Relaxed surfaces of NbGaGe (Fdd2)

Miller indices refer to the conventional cell with roughly a = 9.1 Å, b = 5.0 Å, c = 8.7 Å. A slab's termination, or an adsorbate's site, needn't be the most stable one. Unless it was free, the lattice is the bulk crystal's, which may come from another functional.

A (100) slab (4 Ga, 4 Ge and 4 Nb atoms), relaxed in RPBE:
12
Lattice="5.0697 0 0 -2.4439 4.4417 0 0 0 21.5441" pbc="T T F"
Ga 2.374 1.438 7.278
Ge 0.228 3.076 7.322
Nb 4.988 0.147 7.57
Nb 3.892 2.105 9.454
Ge 1.354 0.736 9.683
Ga 1.334 3.595 9.726
Ga -1.201 3.595 11.818
Ge 3.888 0.736 11.861
Nb 1.358 2.105 12.09
Nb 2.453 0.147 13.974
Ge 2.763 3.076 14.222
Ga -0.16 1.438 14.266

A (100) slab with H added as an adsorbate (12 Ga, 12 Ge, 1 H and 12 Nb atoms), relaxed in RPBE with the first 18 atoms held:
37
Lattice="-7.5135 4.4417 0 -0.1819 -8.8835 0 0 0 21.5441" pbc="T T F"
Ga -5.321 -3.003 6.028
Ga -0.251 -3.003 6.028
Ga -2.695 1.438 6.028
Ge -5.024 -5.807 6.072
Ge -7.468 -1.365 6.072
Ge -2.398 -1.365 6.072
Nb -0.263 -8.737 6.32
Nb -2.707 -4.295 6.32
Nb -5.151 0.147 6.32
Nb -1.359 -6.779 8.204
Nb -3.803 -2.337 8.204
Nb -6.247 2.105 8.204
Ge -6.342 -3.706 8.433
Ge -1.272 -3.706 8.433
Ge -3.716 0.736 8.433
Ga -3.917 -5.288 8.476
Ga -6.361 -0.847 8.476
Ga -1.291 -0.847 8.476
Ge -1.336 -8.146 10.601
Ga -1.364 -5.282 10.557
Ge -3.815 -3.719 10.627
Ga -3.785 -0.849 10.558
Ge -6.226 0.733 10.603
Ga -6.238 3.591 10.618
Nb -1.254 -2.351 10.802
Nb -6.341 -2.313 10.843
Nb -3.678 2.099 10.824
Nb -0.116 -4.349 12.71
Nb -2.536 0.083 12.718
Nb -5.262 -4.231 12.818
Ge -4.904 -1.292 12.934
Ge -2.424 -5.885 12.961
Ga -2.755 -3.072 13.011
Ga -5.267 1.556 12.999
Ge -7.533 3.09 12.977
Ga -0.221 -7.463 13.108
H -6.282 -3.45 14.25

A (100) slab with H added as an adsorbate (12 Ga, 12 Ge, 1 H and 12 Nb atoms), relaxed in RPBE with the first 18 atoms held:
37
Lattice="-7.5135 4.4417 0 -0.1819 -8.8835 0 0 0 21.5441" pbc="T T F"
Ga -5.321 -3.003 6.028
Ga -0.251 -3.003 6.028
Ga -2.695 1.438 6.028
Ge -5.024 -5.807 6.072
Ge -7.468 -1.365 6.072
Ge -2.398 -1.365 6.072
Nb -0.263 -8.737 6.32
Nb -2.707 -4.295 6.32
Nb -5.151 0.147 6.32
Nb -1.359 -6.779 8.204
Nb -3.803 -2.337 8.204
Nb -6.247 2.105 8.204
Ge -6.342 -3.706 8.433
Ge -1.272 -3.706 8.433
Ge -3.716 0.736 8.433
Ga -3.917 -5.288 8.476
Ga -6.361 -0.847 8.476
Ga -1.291 -0.847 8.476
Ge -1.376 -8.158 10.604
Ga -1.354 -5.275 10.61
Ge -3.831 -3.713 10.604
Ga -3.825 -0.831 10.565
Ge -6.225 0.772 10.616
Ga -6.267 3.608 10.556
Nb -1.292 -2.298 10.791
Nb -3.728 2.116 10.792
Nb -6.358 -2.291 10.853
Nb -5.183 -4.474 12.748
Nb -2.588 0.103 12.737
Nb -7.405 -0.202 12.776
Ga -2.46 -3.716 12.939
Ge -7.419 3.14 12.906
Ge -4.565 -1.75 12.957
Ga -0.398 -7.353 13.067
Ga -5.291 1.359 13.106
Ge -3.209 -6.264 13.422
H -7.632 -1.506 14.195

A (100) slab (12 Ga, 12 Ge and 12 Nb atoms), relaxed in RPBE with the first 18 atoms held:
36
Lattice="-7.5135 4.4417 0 -0.1819 -8.8835 0 0 0 21.5441" pbc="T T F"
Ga -5.321 -3.003 6.028
Ga -0.251 -3.003 6.028
Ga -2.695 1.438 6.028
Ge -5.024 -5.807 6.072
Ge -7.468 -1.365 6.072
Ge -2.398 -1.365 6.072
Nb -0.263 -8.737 6.32
Nb -2.707 -4.295 6.32
Nb -5.151 0.147 6.32
Nb -1.359 -6.779 8.204
Nb -3.803 -2.337 8.204
Nb -6.247 2.105 8.204
Ge -6.342 -3.706 8.433
Ge -1.272 -3.706 8.433
Ge -3.716 0.736 8.433
Ga -3.917 -5.288 8.476
Ga -6.361 -0.847 8.476
Ga -1.291 -0.847 8.476
Ge -1.371 -8.155 10.621
Ga -1.377 -5.271 10.605
Ge -3.831 -3.708 10.603
Ga -3.805 -0.843 10.574
Ge -6.197 0.75 10.602
Ga -6.262 3.598 10.554
Nb -6.352 -2.286 10.838
Nb -1.263 -2.339 10.806
Nb -3.714 2.117 10.793
Nb -5.21 -4.406 12.734
Nb -7.503 0.031 12.724
Nb -2.61 0.115 12.762
Ge -7.466 3.274 12.907
Ga -0.549 -7.132 12.986
Ga -2.568 -3.548 12.989
Ge -4.693 -1.622 12.965
Ga -5.307 1.456 13.096
Ge -3.212 -6.191 13.424
